Relaxed surfaces of In2AlGa3As6 (P1)

Miller indices refer to the conventional cell with roughly a = 7.1 Å, b = 7.1 Å, c = 7.1 Å, alpha = 99.6°, beta = 99.6°, gamma = 120.0°. A slab's termination, or an adsorbate's site, needn't be the most stable one. Unless it was free, the lattice is the bulk crystal's, which may come from another functional.

A (1-10) slab (2 Al, 12 As, 6 Ga and 4 In atoms), relaxed in r2SCAN+rVV10 with the first 8 atoms held:
24
Lattice="7.0811 0 0 2.3476 6.6881 0 0 0 24.8231" pbc="T T F"
As 7.021 2.461 11.262
Ga 4.716 3.338 11.337
Ga 7.079 -0.001 11.435
As 4.651 5.804 11.506
As 3.609 2.437 13.318
Ga 3.54 0.002 13.433
In 8.251 3.349 13.402
As 8.237 5.97 13.453
As 4.925 5.864 6.913
As 7.193 2.742 7.083
In 0.333 0.221 7.679
Ga 5.042 3.613 7.746
As 3.493 2.606 9.322
Al 8.208 3.322 9.254
In 5.849 6.659 9.285
As 8.289 5.753 9.477
As 4.665 5.947 15.449
As 7.117 2.415 15.58
In 4.679 3.327 15.577
Al 9.385 6.662 15.552
Ga 3.844 0.247 17.052
Ga 1.514 3.547 17.097
As 8.34 5.912 17.656
As 3.586 2.535 17.864

A (1-10) slab (2 Al, 12 As, 6 Ga and 4 In atoms), relaxed in r2SCAN+rVV10 with the first 8 atoms held:
24
Lattice="7.0811 0 0 2.3476 6.6881 0 0 0 24.6259" pbc="T T F"
As 3.609 2.437 11.173
Ga 3.54 0.002 11.289
In 8.251 3.349 11.257
As 8.237 5.97 11.308
Al 7.081 0.005 13.335
As 4.698 5.969 13.318
In 4.714 3.348 13.37
As 7.154 2.436 13.456
As 3.643 2.722 6.965
As 8.499 5.889 7.038
In 3.843 0.225 7.638
Al 1.506 3.569 7.681
As 6.992 2.449 9.115
Ga 4.672 3.321 9.124
Ga 9.382 6.649 9.209
As 4.621 5.781 9.376
As 8.166 5.786 15.25
Ga 5.846 6.649 15.42
As 3.449 2.449 15.507
Ga 8.212 3.329 15.507
Ga 5.032 3.561 16.95
In 0.305 0.231 16.988
As 4.958 5.88 17.589
As 7.174 2.73 17.664

A (112) slab (5 Al, 30 As, 15 Ga and 10 In atoms), relaxed in r2SCAN+rVV10 with the first 12 atoms held:
60
Lattice="11.5599 0 0 0.0001 12.295 0 0 0 22.7405" pbc="T T F"
As 4.385 2.028 11.268
As 10.163 6.166 11.267
Ga 5.772 -0.001 11.368
Ga 5.769 4.051 11.376
Ga 11.549 4.148 11.369
In 5.774 8.228 11.367
Al 11.554 8.193 11.366
As 10.034 10.123 11.377
As 4.251 10.367 11.376
In 11.55 12.263 11.364
As 10.128 2.167 11.474
As 4.345 6.031 11.471
As 4.289 6.162 6.949
As 10.072 2.025 6.951
As 4.135 2.218 7.076
As 9.895 5.973 7.07
As 4.081 10.082 7.093
As 9.856 10.414 7.096
Ga 11.195 0.035 7.735
Ga 11.163 4.02 7.748
Al 5.409 8.157 7.732
In 11.115 8.207 7.666
In 5.34 12.278 7.677
Ga 5.384 4.178 7.755
As 1.547 0.016 9.222
Al 2.937 2.063 9.229
In 8.72 2.067 9.241
In 2.934 6.13 9.235
Ga 8.713 6.132 9.237
As 7.325 8.18 9.217
Ga 8.71 10.222 9.274
Ga 2.926 10.267 9.264
As 1.406 3.992 9.36
As 7.187 4.201 9.366
As 1.472 8.3 9.415
As 7.261 12.19 9.418
As 7.303 0.012 13.309
As 1.52 8.185 13.31
As 7.179 3.976 13.394
As 1.403 4.217 13.385
Al 8.701 2.039 13.486
In 2.952 2.094 13.517
In 8.723 6.101 13.51
Ga 2.916 6.159 13.485
As 7.268 8.292 13.542
Ga 2.922 10.2 13.482
Ga 8.697 10.29 13.47
As 1.494 12.199 13.529
Ga 11.124 0.017 14.967
Ga 5.372 4.113 15.003
Ga 11.154 4.086 14.987
Al 5.335 8.178 14.977
In 11.182 8.198 15.098
In 5.406 12.29 15.098
As 9.977 2.052 15.597
As 4.18 6.139 15.604
As 9.85 10.382 15.65
As 4.072 10.116 15.661
As 4.216 2.188 15.861
As 9.99 6.003 15.855

A (01-1) slab (2 Al, 12 As, 6 Ga and 4 In atoms), relaxed in r2SCAN+rVV10 with the first 8 atoms held:
24
Lattice="7.0958 0 0 -2.3685 7.8439 0 0 0 23.5266" pbc="T T F"
Ga 4.766 5.713 10.638
Ga 5.868 1.76 10.679
As -0.046 6.509 11.033
As 1.096 2.36 11.126
Ga 2.355 0.707 12.401
In 1.143 4.624 12.415
As 4.649 1.503 12.793
As 3.659 5.268 12.767
As 2.686 0.623 7.261
As 1.353 4.79 7.386
In 0.141 0.762 7.632
Ga -0.49 3.355 7.712
In 2.458 2.795 8.753
Al 1.08 6.757 8.812
As 4.863 3.615 9.404
As 3.41 7.417 9.48
Al 4.514 3.551 14.192
In 3.493 7.423 14.213
As 1.348 0.338 14.69
As -0.238 4.154 14.689
Ga 1.524 2.68 15.439
Ga 0.431 6.331 15.498
As 3.338 3.882 16.398
As 2.602 6.283 16.502

A (-111) slab (3 Al, 18 As, 9 Ga and 6 In atoms), relaxed in r2SCAN+rVV10 with the first 14 atoms held:
36
Lattice="7.0881 0 0 1.1986 9.0791 0 0 0 27.6342" pbc="T T F"
As 2.441 6.967 11.416
In 5.912 3.867 11.694
As 3.444 3.181 12.254
In 1.196 9.054 12.404
As 5.816 8.44 13.039
Ga 2.376 5.204 13.141
Al 3.54 1.384 13.931
As 7.159 4.672 13.859
As 1.221 0.924 14.519
Ga 5.914 6.62 14.687
As 3.594 5.996 15.103
Ga 7.089 2.808 15.478
As 4.786 2.051 15.94
In 2.368 8.029 16.218
As 8.013 7.992 7.472
In 3.506 8.163 7.656
In 4.279 5.52 8.129
As 2.107 4.152 8.243
Ga 6.016 0.56 8.968
As 3.615 0.585 9.35
Al 1.25 6.262 9.304
As 6.036 5.839 10.016
Ga 2.43 2.618 10.1
As 7.2 1.873 10.562
Ga 4.752 7.731 10.986
As 6.997 7.276 16.691
In 3.57 4.155 17.064
Ga 4.944 0.256 17.634
As 0.983 3.612 17.634
As 3.801 8.93 18.287
Al 6.84 5.689 18.562
Ga 0.844 1.436 18.728
As 4.626 4.919 19.35
Ga 3.19 6.851 19.362
As 6.103 0.361 19.834
As 0.972 7.084 20.272
